Relaxed structures: Fm-3m Cs2SnCl6(111) on R-3m Sb2Te2Se(0001)

1 cell of Cs2SnCl6(111) on 3 of Sb2Te2Se(0001), with [1-10] along [10-10]; the film is strained by +0.0% and +0.0% in the plane and +0.2% along its normal. The learned potential PET-MAD placed the film on the substrate, for up to three pairs of terminations. DFT then relaxed up to 6 Å on each side of the interface, with the rest of the substrate held and the rest of the film rigid, and the same atoms of each slab alone.

The interface (24 Cl, 8 Cs, 18 Sb, 9 Se, 4 Sn and 18 Te atoms), relaxed in r2SCAN+rVV10:
81
Lattice="0 7.273 0 -6.2986 -3.6365 0 0 0 64.8" pbc="T T F"
Te -4.194 -0.001 6.602
Te -6.294 3.635 6.602
Te -2.095 3.635 6.602
Sb -6.295 1.214 8.325
Sb -2.096 1.213 8.325
Sb -4.195 4.85 8.325
Se -6.293 -1.21 10.122
Se -4.193 2.427 10.122
Se -2.094 6.063 10.122
Sb -4.199 0 11.915
Sb 0 0 11.915
Sb -2.099 3.636 11.915
Te -4.199 -2.424 13.65
Te -2.099 1.212 13.65
Te 0 4.849 13.65
Te -2.099 -1.212 16.759
Te -4.199 2.424 16.759
Te 0 2.424 16.759
Sb -4.199 0 18.493
Sb 0 0 18.493
Sb -2.099 3.636 18.493
Se -4.199 -2.424 20.275
Se -2.099 1.212 20.275
Se 0 4.849 20.275
Sb -2.099 -1.212 22.056
Sb -4.199 2.424 22.056
Sb 0 2.424 22.056
Te -4.199 0 23.79
Te 0 0 23.79
Te -2.099 3.636 23.79
Te -4.199 -2.424 26.899
Te -2.099 1.212 26.899
Te 0 4.849 26.899
Sb -2.099 -1.212 28.634
Sb -4.199 2.424 28.634
Sb 0 2.424 28.634
Se -6.295 -3.635 30.42
Se -4.207 0 30.421
Se -2.099 3.634 30.42
Sb -2.137 1.195 32.206
Sb -4.176 4.827 32.207
Sb -0.001 4.881 32.209
Te -0.006 2.417 33.876
Te -2.103 -1.211 33.96
Te -4.199 2.423 33.951
Cl -3.082 4.367 37.438
Cl -3.073 0.878 37.456
Cl -6.105 2.626 37.455
Cs -6.176 -0.997 37.62
Sn -4.084 2.629 38.829
Cl -5.073 -2.924 40.295
Cl -5.073 0.916 40.302
Cl -2.1 2.634 40.295
Cs -1.986 -1.005 40.371
Cs -4.083 2.634 43.333
Cl -3.985 -1.002 43.406
Cl -0.98 0.73 43.408
Cl -0.984 4.537 43.407
Sn -1.984 -1.002 44.823
Cl -2.984 0.732 46.238
Cl -6.28 2.631 46.238
Cl -2.986 4.537 46.238
Cs -6.183 -1.003 46.312
Cs -1.983 -1.003 49.284
Cl -5.183 -2.736 49.358
Cl -5.179 0.73 49.359
Cl -1.886 2.634 49.357
Sn -6.183 -1.003 50.774
Cl -4.18 -1.005 52.189
Cl -0.886 0.9 52.189
Cl -0.884 4.369 52.19
Cs -4.084 2.634 52.263
Cs -6.177 -0.997 55.228
Cl -3.084 0.91 55.339
Cl -6.077 2.637 55.339
Cl -3.084 4.367 55.339
Sn -4.081 2.638 56.774
Cl -5.086 -2.897 58.168
Cs -1.983 -0.997 58.176
Cl -5.089 0.9 58.169
Cl -2.077 2.638 58.171

The strained slab of Fm-3m Cs2SnCl6(111) alone (24 Cl, 8 Cs and 4 Sn atoms), relaxed in r2SCAN+rVV10:
36
Lattice="0 7.273 0 -6.2986 -3.6365 0 0 0 34.56" pbc="T T F"
Cs -6.184 -1.001 6.94
Cl -3.077 0.89 6.923
Cl -6.1 2.636 6.922
Cl -3.077 4.381 6.925
Sn -4.085 2.635 8.306
Cl -5.082 0.907 9.749
Cl -5.082 -2.912 9.751
Cs -1.985 -1.002 9.85
Cl -2.091 2.634 9.751
Cs -4.085 2.634 12.815
Cl -3.987 -1.002 12.888
Cl -0.982 0.731 12.89
Cl -0.986 4.537 12.889
Sn -1.986 -1.002 14.305
Cl -2.986 0.733 15.72
Cl -6.282 2.632 15.72
Cl -2.988 4.537 15.72
Cs -6.185 -1.003 15.794
Cl -5.185 -2.736 18.84
Cs -1.985 -1.003 18.766
Cl -5.181 0.731 18.841
Cl -1.888 2.635 18.839
Sn -6.185 -1.002 20.256
Cl -4.182 -1.005 21.671
Cl -0.888 0.901 21.671
Cs -4.086 2.634 21.745
Cl -0.886 4.369 21.672
Cs -6.179 -0.996 24.711
Cl -3.086 0.911 24.821
Cl -6.079 2.637 24.821
Cl -3.086 4.367 24.821
Sn -4.083 2.638 26.256
Cl -5.088 -2.896 27.65
Cs -1.985 -0.997 27.658
Cl -5.091 0.9 27.651
Cl -2.079 2.638 27.653
